Relaxed point defects in Mg4SeTe3 (Pmn21)

Each is one defect in a periodic cell, named by the atoms that it adds and removes. Nearby atoms may have rearranged, and its site needn't be the most stable one. Unless it was free, the lattice is the bulk crystal's, which may come from another functional.

Se in place of one Mg atom (Mg23Se7Te18, charge -3, atomic moments summing to 0.6 μB), relaxed in r2SCAN+rVV10:
48
Lattice="0 7.7378 -7.2654 8.9378 0 -7.2654 -8.9378 -7.7378 -7.2654" pbc="T T T"
Mg -0.076 -1.383 -18.469
Te -0.061 1.371 -18.121
Se -0.233 -1.54 -15.729
Mg -2.431 -2.669 -15.541
Mg -4.429 1.39 -15.489
Mg 6.812 5.28 -15.267
Mg 0.007 -6.65 -15.211
Mg 0.097 0.9 -15.177
Mg 2.163 -2.257 -15.116
Te 2.286 2.609 -14.62
Te -2.313 -5.249 -14.52
Te -4.587 -1.228 -14.537
Te -2.107 2.543 -14.465
Se 1.743 -0.556 -13.076
Mg 4.171 -1.069 -12.006
Mg 2.104 1.913 -11.893
Mg 2.284 -5.216 -11.721
Mg -2.396 -5.124 -11.705
Mg -4.262 -1.167 -11.716
Mg 6.51 2.383 -11.706
Mg 4.191 6.583 -11.659
Mg -2.373 2.679 -11.635
Te -1.938 -2.495 -11.161
Te 6.375 5.033 -11.068
Se -4.493 1.324 -10.953
Se -4.49 -6.445 -10.819
Te 2.207 -2.629 -10.787
Te -6.488 -2.543 -10.827
Se 4.392 1.258 -10.847
Te 2.091 4.957 -10.849
Te -0.266 1.296 -10.662
Mg -1.834 -2.627 -8.42
Mg -4.426 1.249 -8.374
Mg 4.362 1.302 -8.299
Mg 2.138 -2.455 -8.058
Mg 1.961 5.231 -8.052
Mg -0.057 1.158 -7.996
Te -4.075 -1.352 -7.473
Te -6.709 -5.071 -7.244
Se 0.042 -1.303 -7.158
Te 4.425 -1.21 -7.176
Te -2.286 2.592 -7.196
Te 2.184 2.577 -7.133
Se -0.05 6.431 -6.975
Mg -0.075 -1.395 -4.574
Mg 2.345 2.57 -4.34
Te -2.444 -2.397 -3.548
Te -0.006 1.232 -3.524

Te in place of one Mg atom (Mg23Se6Te19, charge +1, atomic moments summing to 0.6 μB), loosely relaxed in r2SCAN+rVV10:
48
Lattice="0 7.7378 -7.2654 8.9378 0 -7.2654 -8.9378 -7.7378 -7.2654" pbc="T T T"
Mg 0 -1.329 -19.213
Te 0.009 1.268 -18.191
Mg -4.493 1.21 -15.675
Mg 4.472 1.299 -15.627
Mg -2.21 -2.675 -15.468
Mg 2.175 -2.631 -15.471
Mg 0.044 -6.636 -15.388
Mg 6.82 5.238 -15.371
Te 0.013 1.18 -14.852
Te -2.205 -5.266 -14.521
Se -0.026 -1.693 -14.531
Te -4.435 -1.295 -14.546
Te -2.401 2.716 -14.455
Te 2.379 2.82 -14.462
Mg -0.013 -1.411 -11.969
Mg -2.343 -5.221 -11.75
Mg -4.462 -1.133 -11.767
Mg 6.611 2.511 -11.773
Mg 4.458 6.606 -11.768
Mg 2.359 -5.216 -11.746
Mg 4.468 -1.106 -11.742
Mg -2.349 2.554 -11.599
Mg 2.363 2.576 -11.611
Te -6.68 -2.579 -10.96
Te 0.007 1.21 -10.951
Te 6.676 5.164 -10.96
Se -4.463 -6.432 -10.95
Te -2.265 -2.578 -10.897
Te 2.257 -2.563 -10.93
Se -4.478 1.299 -10.911
Se 4.486 1.323 -10.915
Te 2.227 5.228 -10.863
Mg 4.485 1.302 -8.339
Mg -2.152 -2.358 -8.16
Mg 2.084 -2.305 -8.201
Mg -0.019 1.171 -8.142
Mg 2.119 5.215 -8.078
Te -6.643 -5.223 -7.265
Te 4.465 -1.257 -7.279
Te -4.537 -1.235 -7.269
Se -0.038 -1.25 -7.262
Te 2.232 2.546 -7.312
Te -2.255 2.572 -7.3
Se 0.005 6.421 -7.257
Mg 0.003 -1.28 -4.677
Mg 2.353 2.507 -4.529
Te -2.241 -2.518 -3.626
Te 0.015 1.284 -3.638

Mg in place of one Se atom (Mg25Se5Te18, charge +2), relaxed in r2SCAN+rVV10:
48
Lattice="0 7.7378 -7.2654 8.9378 0 -7.2654 -8.9378 -7.7378 -7.2654" pbc="T T T"
Mg 0.03 -1.342 -19.384
Te 0.005 1.167 -18.166
Mg 4.454 1.291 -15.651
Mg 0.004 -6.599 -15.495
Mg -2.089 -2.475 -15.469
Mg 2.007 -2.488 -15.49
Mg 6.832 5.238 -15.483
Mg -0.005 0.943 -15.397
Te -2.163 -5.113 -14.567
Te -4.428 -1.192 -14.625
Te -2.208 2.455 -14.6
Te 2.184 2.46 -14.571
Mg 0.014 -1.467 -12.989
Mg -2.299 -5.304 -11.788
Mg 2.292 -5.286 -11.794
Mg -4.487 -1.074 -11.844
Mg 4.489 -1.081 -11.798
Mg -2.4 2.513 -11.821
Mg 2.419 2.516 -11.786
Mg 6.616 2.559 -11.807
Mg 4.506 6.638 -11.8
Te -2.184 -2.55 -11.058
Te 0.001 1.184 -11.068
Se -4.473 -6.394 -10.979
Te -6.678 -2.541 -10.983
Te 2.177 -2.547 -11.033
Se -4.493 1.326 -10.954
Te 2.259 5.178 -11.033
Te 6.743 5.207 -10.964
Se 4.516 1.326 -10.949
Mg -0.009 -1.31 -9.96
Mg -4.532 -6.364 -8.409
Mg 4.528 1.377 -8.378
Mg 2.171 5.262 -8.234
Mg -2.295 -2.645 -8.093
Mg -0.004 1.331 -8.126
Mg 2.259 -2.622 -8.049
Se -0.028 -1.312 -7.433
Te 2.274 2.619 -7.367
Se 0.028 6.438 -7.415
Te -6.765 -5.112 -7.306
Te -4.565 -1.277 -7.318
Te 4.513 -1.208 -7.34
Te -2.286 2.597 -7.339
Mg 0 -1.304 -4.708
Mg 2.364 2.548 -4.579
Te 0.019 1.275 -3.757
Te -2.253 -2.577 -3.749

Mg in place of one Se atom (Mg25Se5Te18, charge -2), relaxed in r2SCAN+rVV10:
48
Lattice="0 7.7378 -7.2654 8.9378 0 -7.2654 -8.9378 -7.7378 -7.2654" pbc="T T T"
Mg -0.029 -1.237 -19.242
Te -0.004 1.328 -18.228
Mg -2.272 -1.768 -15.698
Mg 2.392 -1.751 -15.624
Mg 4.432 1.315 -15.583
Mg 0.079 0.143 -15.463
Mg -0.007 -6.408 -15.348
Mg 6.77 5.268 -15.314
Te -2.22 -4.841 -14.634
Te -4.768 -1.084 -14.636
Te -2.081 2.287 -14.513
Te 2.109 2.353 -14.508
Mg 0.021 -2.544 -14.236
Mg -4.426 -1.102 -11.864
Mg -2.292 -5.084 -11.83
Mg 2.314 -5.121 -11.832
Mg -2.34 2.43 -11.754
Mg 2.319 2.439 -11.764
Mg 6.579 2.484 -11.814
Mg 4.419 6.67 -11.756
Mg 0.01 -1.516 -11.712
Mg 4.484 -1.152 -11.623
Te -6.669 -2.541 -11.118
Te 6.611 5.153 -11.144
Se -4.436 -6.362 -10.95
Se -4.523 1.308 -10.927
Se 4.483 1.321 -10.875
Te 2.243 5.128 -10.908
Te -0.002 1.177 -10.835
Te -2.399 -2.573 -10.646
Te 2.385 -2.615 -10.624
Mg -4.509 -6.217 -8.347
Mg 4.516 1.467 -8.311
Mg -0.023 1.026 -8.089
Mg 1.944 5.236 -8.116
Mg -2.002 -2.759 -7.916
Mg 2.228 -2.688 -7.882
Te -6.747 -4.794 -7.373
Te 4.465 -1.118 -7.262
Te -2.218 2.582 -7.32
Te 2.17 2.567 -7.302
Se -0.093 6.588 -7.315
Se 0.093 -1.396 -7.194
Te -4.104 -1.172 -7.1
Mg -0.007 -1.34 -4.632
Mg 2.366 2.543 -4.521
Te -2.214 -2.633 -3.58
Te 0.009 1.269 -3.644

Mg in place of one Se atom (Mg25Se5Te18, charge -4), loosely relaxed in r2SCAN+rVV10:
48
Lattice="0 7.7378 -7.2654 8.9378 0 -7.2654 -8.9378 -7.7378 -7.2654" pbc="T T T"
Te 0.042 1.546 -18.377
Mg -0.097 -1.06 -17.229
Mg -2.852 0.261 -15.992
Mg 1.53 -3.252 -15.857
Mg 4.201 1.308 -15.623
Mg 0.003 1.487 -15.523
Mg 6.786 5.217 -15.424
Mg 0.063 -6.752 -15.296
Mg -1.511 -2.328 -14.942
Te -2.168 -5.177 -14.666
Te -4.401 -1.499 -14.471
Mg 0.989 -0.864 -14.509
Te 2.24 2.91 -14.494
Te -2.303 2.664 -14.447
Mg 2.354 -5.076 -12.094
Mg -0.381 -1.28 -12.141
Mg -2.375 -5.163 -11.907
Mg 4.296 -1.096 -11.873
Mg -4.577 -1.122 -11.757
Mg 6.556 2.582 -11.802
Mg 4.494 6.538 -11.815
Mg -2.379 2.514 -11.701
Mg 2.236 2.58 -11.738
Te -6.859 -2.601 -11.31
Te 2.088 -2.481 -10.982
Se 4.395 1.33 -10.995
Se -4.306 -6.541 -10.892
Se -4.578 1.369 -10.938
Te -0.062 1.28 -10.784
Te 6.596 5.117 -10.842
Te 2.206 5.209 -10.793
Te -2.423 -2.58 -10.733
Mg 4.504 1.406 -8.41
Mg 2.107 -2.3 -8.228
Mg -2.289 -2.45 -7.972
Mg -0.079 1.167 -8.023
Mg 2.047 5.243 -7.889
Te -6.424 -5.579 -7.532
Te -4.767 -1.282 -7.377
Te 4.469 -1.159 -7.348
Te -2.389 2.521 -7.339
Se -0.075 -1.283 -7.224
Te 2.229 2.471 -7.245
Se -0.128 6.341 -7.249
Mg -0.022 -1.325 -4.63
Mg 2.467 2.431 -4.403
Te -2.377 -2.509 -3.699
Te -0.019 1.272 -3.661

Mg in place of one Se atom (Mg25Se5Te18, charge -1, atomic moments summing to 0.3 μB), relaxed in r2SCAN+rVV10:
48
Lattice="0 7.7378 -7.2654 8.9378 0 -7.2654 -8.9378 -7.7378 -7.2654" pbc="T T T"
Mg -0.009 -1.204 -19.316
Te -0.008 1.329 -18.23
Mg -2.264 -1.974 -15.668
Mg 2.286 -1.921 -15.747
Mg 4.465 1.307 -15.569
Mg 0.003 -6.416 -15.38
Mg 0.082 0.244 -15.439
Mg 6.787 5.259 -15.366
Te -2.214 -4.838 -14.632
Te -4.679 -1.042 -14.643
Te -2.06 2.278 -14.515
Te 2.111 2.331 -14.531
Mg 0.043 -2.646 -14.038
Mg -4.408 -1.066 -11.855
Mg -2.3 -5.072 -11.812
Mg 2.322 -5.107 -11.781
Mg -2.336 2.44 -11.751
Mg 2.327 2.435 -11.776
Mg 6.601 2.514 -11.787
Mg 4.446 6.679 -11.762
Mg -0.064 -1.491 -11.561
Mg 4.46 -1.134 -11.645
Te -6.667 -2.525 -11.19
Te 6.672 5.2 -11.114
Se -4.436 -6.35 -10.96
Se -4.515 1.329 -10.913
Se 4.498 1.334 -10.893
Te 2.273 5.129 -10.934
Te -0.001 1.208 -10.822
Te -2.455 -2.587 -10.596
Te 2.359 -2.586 -10.624
Mg -4.486 -6.179 -8.372
Mg 4.503 1.435 -8.33
Mg -0.011 1.058 -8.066
Mg 2.02 5.256 -8.146
Mg -2.054 -2.735 -7.865
Mg 2.194 -2.682 -7.884
Te -6.756 -4.79 -7.352
Se -0.058 6.578 -7.372
Te 4.479 -1.148 -7.266
Te -2.217 2.587 -7.294
Te 2.198 2.589 -7.313
Se 0.057 -1.379 -7.195
Te -4.289 -1.233 -7.147
Mg 0.01 -1.339 -4.63
Mg 2.364 2.531 -4.539
Te 0.021 1.276 -3.652
Te -2.232 -2.614 -3.63

Mg in place of one Se atom (Mg25Se5Te18, charge -3, atomic moments summing to 0.3 μB), relaxed in r2SCAN+rVV10:
48
Lattice="0 7.7378 -7.2654 8.9378 0 -7.2654 -8.9378 -7.7378 -7.2654" pbc="T T T"
Te 0.076 1.568 -18.42
Mg -0.031 -1.065 -17.4
Mg 1.474 -3.355 -15.957
Mg -3.041 0.393 -16.009
Mg 4.269 1.357 -15.593
Mg -0.12 1.465 -15.601
Mg 6.819 5.221 -15.432
Mg 0.099 -6.773 -15.26
Mg -1.543 -2.403 -15.055
Te -2.157 -5.222 -14.655
Mg 0.897 -0.963 -14.574
Te -2.348 2.698 -14.451
Te 2.151 2.756 -14.466
Te -4.294 -1.497 -14.444
Mg 2.411 -5.046 -12.102
Mg -0.302 -1.333 -12.075
Mg -2.361 -5.141 -11.906
Mg 4.299 -1.061 -11.849
Mg 4.483 6.563 -11.835
Mg -4.521 -1.07 -11.726
Mg -2.356 2.533 -11.697
Mg 2.247 2.6 -11.679
Mg 6.595 2.617 -11.734
Te -6.803 -2.575 -11.355
Se 4.425 1.365 -10.971
Se -4.319 -6.507 -10.937
Te 2.123 -2.487 -10.931
Se -4.548 1.402 -10.91
Te -0.056 1.267 -10.793
Te 2.216 5.242 -10.789
Te 6.6 5.188 -10.77
Te -2.408 -2.571 -10.724
Mg 4.51 1.331 -8.386
Mg 2.03 -2.415 -8.165
Mg -2.389 -2.413 -7.959
Mg -0.069 1.155 -8.029
Mg 2.11 5.249 -7.885
Te -6.386 -5.591 -7.533
Te -4.906 -1.246 -7.36
Te 4.433 -1.253 -7.349
Te -2.352 2.544 -7.277
Te 2.248 2.468 -7.276
Se -0.128 -1.292 -7.212
Se -0.085 6.318 -7.234
Mg -0.024 -1.287 -4.62
Mg 2.452 2.446 -4.46
Te -2.368 -2.487 -3.703
Te 0.006 1.309 -3.62

Mg in place of one Te atom (Mg25Se6Te17, charge +2), relaxed in r2SCAN+rVV10:
48
Lattice="0 7.7378 -7.2654 8.9378 0 -7.2654 -8.9378 -7.7378 -7.2654" pbc="T T T"
Mg 0.001 -1.358 -19.202
Te -0.212 1.199 -18.1
Mg 2.125 2.438 -17.582
Mg -2.211 -2.457 -15.453
Mg 2.173 -2.874 -15.397
Mg 6.853 5.205 -15.38
Mg -0.175 0.947 -15.305
Te 2.178 2.501 -14.716
Se 0.048 -1.511 -14.609
Te -4.539 -1.072 -14.619
Te -2.223 -5.094 -14.521
Te -2.375 2.563 -14.438
Mg -0.016 -1.448 -12.062
Mg -4.51 -1.086 -11.841
Mg 4.598 -1.042 -11.758
Mg 2.395 2.553 -11.793
Mg 6.635 2.556 -11.804
Mg 4.462 6.667 -11.805
Mg -2.456 -5.129 -11.731
Mg -2.174 2.518 -11.617
Te 2.343 -2.648 -11.091
Te 0.125 1.138 -11.014
Se -4.528 1.429 -11.021
Se 4.508 1.363 -10.965
Te 2.261 5.183 -10.989
Te 6.651 5.188 -10.965
Se -4.556 -6.373 -10.936
Te -6.671 -2.551 -10.895
Te -2.285 -2.488 -10.901
Mg -4.776 -6.197 -8.388
Mg 4.495 1.362 -8.374
Mg -4.367 1.242 -8.346
Mg 2.197 -2.467 -8.181
Mg 8.666 1.005 -8.227
Mg 0.064 1.097 -8.209
Mg 2.146 5.246 -8.197
Mg -2.085 -2.536 -8.122
Se 0.052 -1.335 -7.353
Te 2.235 2.594 -7.371
Te -4.481 -1.34 -7.274
Te 4.512 -1.227 -7.342
Te -2.168 2.523 -7.344
Se 0.035 6.432 -7.261
Mg -5.222 -4.431 -5.955
Mg 0.054 -1.289 -4.769
Mg 2.341 2.591 -4.61
Te -2.174 -2.542 -3.652
Te 0.042 1.289 -3.668

Mg in place of one Te atom (Mg25Se6Te17, charge +4), relaxed in r2SCAN+rVV10:
48
Lattice="0 7.7378 -7.2654 8.9378 0 -7.2654 -8.9378 -7.7378 -7.2654" pbc="T T T"
Mg -0.081 -1.274 -19.276
Te -0.3 1.218 -17.986
Mg 2.112 2.36 -17.581
Mg -4.013 0.984 -15.957
Mg -2.229 -2.565 -15.602
Mg 2.011 -1.929 -15.577
Mg 6.77 5.099 -15.345
Mg -0.241 1.121 -15.18
Te -4.559 -1.296 -14.653
Te 2.209 2.444 -14.693
Te -2.102 -5.123 -14.569
Se -0.191 -1.343 -14.549
Te -2.508 2.605 -14.284
Mg -0.092 -1.467 -12.009
Mg 4.4 6.65 -11.994
Mg -4.536 -1.066 -11.903
Mg 6.677 2.576 -11.898
Mg -2.429 -5.095 -11.834
Mg 2.458 2.6 -11.802
Mg 4.457 -0.921 -11.402
Mg -2.022 2.309 -11.314
Se -4.516 -6.393 -11.096
Te 2.274 -2.724 -11.099
Te 2.2 5.217 -11.082
Te 6.597 5.213 -11.095
Te 0.317 1.057 -10.951
Se -4.493 1.406 -10.954
Te -6.74 -2.463 -10.946
Te -2.379 -2.488 -10.896
Se 4.567 1.502 -10.905
Mg 8.456 0.791 -8.445
Mg -4.368 1.148 -8.289
Mg 4.499 1.492 -8.318
Mg 2.048 5.191 -8.309
Mg -2.171 -2.554 -8.163
Mg 2.156 -2.546 -8.174
Mg 0.159 1.024 -8.152
Te 4.461 -1.204 -7.523
Se -0.009 -1.433 -7.427
Te -2.147 2.414 -7.428
Te 2.223 2.623 -7.296
Se -0.041 6.344 -7.328
Te -4.528 -1.42 -7.042
Mg -4.413 -3.889 -5.2
Mg -0.022 -1.336 -4.879
Mg 2.315 2.615 -4.539
Te 0.018 1.231 -3.796
Te -2.265 -2.633 -3.685

Mg in place of one Te atom (Mg25Se6Te17, charge -2), relaxed in r2SCAN+rVV10:
48
Lattice="0 7.7378 -7.2654 8.9378 0 -7.2654 -8.9378 -7.7378 -7.2654" pbc="T T T"
Mg -0.028 -0.272 -19.315
Mg -2.137 -2.389 -15.495
Mg 2.1 -2.4 -15.506
Mg 4.447 1.304 -15.513
Mg -0.023 -6.534 -15.43
Mg -0.029 1.188 -15.349
Mg 6.81 5.262 -15.312
Te -2.293 -5.061 -14.748
Se -0.01 -1.29 -14.481
Te -4.463 -1.176 -14.487
Te -2.294 2.547 -14.327
Te 2.275 2.55 -14.333
Mg -6.453 1.61 -12.131
Mg -2.327 -5.965 -12.01
Mg 0.021 -1.51 -11.908
Mg -4.313 -1.321 -11.651
Mg 4.382 -1.26 -11.728
Mg 4.442 6.573 -11.748
Mg -2.239 2.474 -11.579
Mg 2.366 2.486 -11.595
Mg 6.548 2.652 -11.638
Se -4.675 -6.456 -10.983
Te 2.231 -2.922 -10.964
Te -6.848 -2.283 -11.009
Te 6.822 5.373 -11
Te -2.154 -2.993 -10.935
Se 4.481 1.219 -10.895
Se -4.228 1.119 -10.794
Te 0.072 1.082 -10.804
Te 2.223 5.159 -10.82
Mg 0.168 -5.471 -10.637
Mg -4.409 -6.379 -8.434
Mg 4.417 1.334 -8.328
Mg 2.096 -2.643 -8.185
Mg -2.113 -2.65 -8.149
Mg -0.016 1.114 -8.005
Mg 2.101 5.289 -8.021
Te -6.666 -5.077 -7.549
Se -0.005 -1.38 -7.282
Te -4.434 -1.299 -7.268
Te 4.391 -1.258 -7.298
Se -0.027 6.518 -7.313
Te -2.245 2.589 -7.208
Te 2.201 2.607 -7.214
Mg -0.003 -1.346 -4.689
Mg 2.224 2.72 -4.368
Te -0.065 1.258 -3.714
Te -2.241 -2.573 -3.579

Mg in place of one Te atom (Mg25Se6Te17, charge -4), loosely relaxed in r2SCAN+rVV10:
48
Lattice="0 7.7378 -7.2654 8.9378 0 -7.2654 -8.9378 -7.7378 -7.2654" pbc="T T T"
Mg 2.465 2.313 -19.169
Mg -0.035 -0.339 -18.5
Mg 0.005 0.813 -15.595
Mg 4.488 1.317 -15.59
Mg -2.185 -2.542 -15.383
Mg 2.146 -2.487 -15.422
Mg 6.915 5.35 -15.363
Te -2.297 -5.217 -14.776
Te -4.553 -1.218 -14.602
Te -2.164 2.439 -14.493
Te 2.207 2.426 -14.48
Se -0.018 -1.532 -14.358
Mg 0.049 -6.422 -13.631
Mg -2.436 -5.509 -11.938
Mg 4.713 -1.043 -11.86
Mg -0.025 -2.086 -11.805
Mg -4.779 -0.992 -11.793
Mg 4.465 6.548 -11.805
Mg -2.14 2.443 -11.72
Mg 2.31 2.412 -11.72
Mg 6.723 2.642 -11.719
Se -4.678 -6.485 -11.051
Te -2.668 -2.622 -11.091
Te 2.614 -2.571 -11.028
Se 4.547 1.376 -10.987
Te -6.942 -2.475 -10.923
Te 0.074 0.917 -10.929
Se -4.288 1.359 -10.881
Te 2.219 5.107 -10.944
Te 6.753 5.311 -10.906
Mg 0.003 -5.296 -10.649
Mg -4.404 -6.416 -8.483
Mg -2.044 -2.765 -8.392
Mg 4.412 1.257 -8.407
Mg 2.075 -2.75 -8.322
Mg -0.015 1.086 -8.148
Mg 1.961 5.336 -8.133
Te -6.592 -5.129 -7.479
Se 0.006 -1.424 -7.42
Te -4.32 -1.299 -7.378
Te 4.382 -1.336 -7.355
Te 2.195 2.595 -7.351
Te -2.207 2.618 -7.297
Se -0.023 6.484 -7.094
Mg 0.061 -1.27 -4.819
Mg 2.162 2.592 -4.498
Te -2.086 -2.597 -3.651
Te -0.035 1.196 -3.657

Mg in place of one Te atom (Mg25Se6Te17, charge +1, atomic moments summing to 0.3 μB), relaxed in r2SCAN+rVV10:
48
Lattice="0 7.7378 -7.2654 8.9378 0 -7.2654 -8.9378 -7.7378 -7.2654" pbc="T T T"
Mg 0.01 -1.369 -19.269
Te -0.166 1.198 -18.15
Mg 2.159 2.477 -17.616
Mg 2.105 -3.055 -15.368
Mg -2.214 -2.49 -15.41
Mg -0.184 0.933 -15.357
Mg 6.874 5.278 -15.406
Te 2.165 2.493 -14.709
Te -2.068 -5.152 -14.58
Se 0.052 -1.518 -14.595
Te -4.551 -1.09 -14.605
Te -2.463 2.48 -14.533
Mg -0.04 -1.438 -12.044
Mg -2.441 -5.154 -11.799
Mg -4.56 -1.118 -11.818
Mg 4.534 -1.054 -11.8
Mg 2.39 2.541 -11.794
Mg 6.656 2.565 -11.798
Mg 4.464 6.674 -11.776
Mg -2.205 2.486 -11.722
Te 0.093 1.16 -11.01
Se -4.513 1.397 -10.973
Se 4.518 1.357 -10.988
Te 2.238 5.18 -10.999
Se -4.54 -6.372 -10.929
Te -6.712 -2.611 -10.89
Te 2.288 -2.56 -10.936
Te -2.309 -2.515 -10.908
Te 6.663 5.202 -10.944
Mg -5.113 -6.201 -8.375
Mg 4.602 1.354 -8.387
Mg -4.339 1.249 -8.324
Mg 0.058 1.11 -8.192
Mg 2.126 5.245 -8.183
Mg -8.591 -6.471 -8.14
Mg -2.146 -2.581 -8.116
Mg 2.154 -2.446 -8.079
Te 2.293 2.568 -7.415
Te -4.556 -1.352 -7.321
Se -0.028 -1.329 -7.326
Te 4.513 -1.221 -7.314
Te -2.148 2.585 -7.335
Se 0.052 6.517 -7.318
Mg -5.097 -4.279 -5.855
Mg -0.004 -1.288 -4.742
Mg 2.325 2.525 -4.64
Te -2.246 -2.58 -3.686
Te 0.02 1.268 -3.684

Mg in place of one Te atom (Mg25Se6Te17, charge -1, atomic moments summing to 0.3 μB), loosely relaxed in r2SCAN+rVV10:
48
Lattice="0 7.7378 -7.2654 8.9378 0 -7.2654 -8.9378 -7.7378 -7.2654" pbc="T T T"
Mg 0.161 -0.373 -19.242
Mg -4.408 1.32 -15.706
Mg -0.015 -6.575 -15.49
Mg -2.155 -2.483 -15.46
Mg 2.1 -2.385 -15.465
Mg 4.419 1.316 -15.53
Mg -0.19 1.134 -15.345
Mg 6.812 5.275 -15.305
Te -2.246 -5.147 -14.611
Se -0.047 -1.315 -14.491
Te -4.475 -1.205 -14.495
Te 2.165 2.507 -14.435
Te -2.341 2.57 -14.326
Mg -6.377 1.582 -12.305
Mg 0.007 -1.484 -11.913
Mg -2.318 -5.702 -11.804
Mg 4.438 6.544 -11.764
Mg -4.34 -1.281 -11.664
Mg 4.396 -1.246 -11.694
Mg 2.352 2.476 -11.665
Mg 6.562 2.676 -11.698
Mg -2.234 2.481 -11.561
Se -4.617 -6.479 -10.991
Te 2.19 -2.97 -10.987
Te -6.814 -2.332 -10.967
Te 6.845 5.407 -10.978
Te -2.189 -2.903 -10.898
Se 4.485 1.257 -10.896
Te 0.074 1.091 -10.811
Se -4.26 1.152 -10.817
Te 2.218 5.141 -10.839
Mg 0.361 -5.435 -10.631
Mg 4.43 1.33 -8.313
Mg 2.081 -2.634 -8.188
Mg -2.148 -2.604 -8.104
Mg -0.01 1.124 -8.007
Mg 2.08 5.271 -8.033
Te -6.677 -5.089 -7.626
Se -0.012 -1.371 -7.292
Te 4.377 -1.278 -7.311
Se -0.024 6.528 -7.257
Te -4.465 -1.266 -7.229
Te -2.262 2.597 -7.243
Te 2.212 2.603 -7.207
Mg -0.003 -1.352 -4.708
Mg 2.251 2.681 -4.377
Te -0.072 1.26 -3.746
Te -2.237 -2.564 -3.57

Mg in place of one Te atom (Mg25Se6Te17, charge -3, atomic moments summing to 0.3 μB), loosely relaxed in r2SCAN+rVV10:
48
Lattice="0 7.7378 -7.2654 8.9378 0 -7.2654 -8.9378 -7.7378 -7.2654" pbc="T T T"
Mg 2.521 2.222 -19.26
Mg -0.175 -0.528 -18.736
Mg -0.001 0.84 -15.719
Mg -4.335 1.313 -15.731
Mg 4.475 1.345 -15.589
Mg 2.156 -2.486 -15.471
Mg -2.172 -2.52 -15.411
Mg 6.905 5.337 -15.335
Te -2.31 -5.183 -14.807
Se 0.001 -1.461 -14.457
Te -4.488 -1.216 -14.545
Te -2.12 2.474 -14.507
Te 2.178 2.468 -14.535
Mg 0.064 -6.427 -13.804
Mg -2.452 -5.841 -12.052
Mg 0.003 -1.524 -11.895
Mg 4.521 -1.129 -11.786
Mg 2.328 2.489 -11.778
Mg 4.427 6.541 -11.764
Mg -4.454 -1.193 -11.718
Mg -2.217 2.506 -11.742
Mg 6.67 2.546 -11.698
Se -4.705 -6.493 -11.012
Te -2.29 -2.834 -11.003
Te 2.374 -2.661 -10.972
Te -6.834 -2.411 -10.967
Se 4.469 1.319 -10.991
Mg 0.018 -5.513 -10.864
Te 0.056 1.108 -10.876
Se -4.271 1.255 -10.89
Te 2.184 5.131 -10.896
Te 6.702 5.225 -10.92
Mg 4.384 1.298 -8.413
Mg -2.102 -2.661 -8.224
Mg 2.124 -2.641 -8.197
Mg -0.016 1.13 -8.071
Mg 2.021 5.328 -8.073
Te -6.544 -5.122 -7.53
Se 0.004 -1.369 -7.349
Te -4.387 -1.265 -7.325
Te 4.418 -1.276 -7.317
Te -2.23 2.622 -7.27
Te 2.2 2.611 -7.289
Se -0.007 6.47 -7.077
Mg 0.011 -1.241 -4.745
Mg 2.142 2.616 -4.447
Te -2.187 -2.565 -3.623
Te -0.044 1.216 -3.578
